Relaxed structures from a DFT study of Ruddlesden-Popper Sr2ZrO4; (001) film at +2% biaxial strain

They can include metastable forms, forms that only their symmetry keeps from distorting, and reference structures, such as a clean host or a free molecule. Many lattices were held, and may come from another functional. Learned potentials proposed many of the starting structures, and made any amorphous part.

A crystal, started in the Ruddlesden–Popper n = 1 structure (Sr2ZrO4), relaxed in PBEsol while clamped as a (001) film:
{"group": "P4_2/ncm", "origin": 2, "cell": {"a": 5.971, "c": 12.218}, "sites": [["O", "4a", 0.25, 0.75, 0], ["O", "4e", 0.25, 0.25, 0.4686], ["O", "8i", 0.0561, 0.0561, 0.6655], ["Sr", "8i", 0.0215, 0.0215, 0.1469], ["Zr", "4c", 0, 0, 0.5]]}

A crystal, started in the Ruddlesden–Popper n = 1 structure (Sr2ZrO4), relaxed in r2SCAN+rVV10 while clamped as a (001) film:
{"group": "P4_2/ncm", "origin": 2, "cell": {"a": 5.972, "c": 12.306}, "sites": [["O", "4a", 0.25, 0.75, 0], ["O", "4e", 0.25, 0.25, 0.4696], ["O", "8i", 0.0536, 0.0536, 0.6652], ["Sr", "8i", 0.0195, 0.0195, 0.1471], ["Zr", "4c", 0, 0, 0.5]]}

A crystal, started in the Ruddlesden–Popper n = 1 structure (Sr2ZrO4), relaxed in LDA while clamped as a (001) film:
{"group": "P4_2/ncm", "origin": 2, "cell": {"a": 5.923, "c": 12.081}, "sites": [["O", "4a", 0.25, 0.75, 0], ["O", "4e", 0.25, 0.25, 0.4678], ["O", "8i", 0.0578, 0.0578, 0.6661], ["Sr", "8i", 0.0213, 0.0213, 0.1467], ["Zr", "4c", 0, 0, 0.5]]}
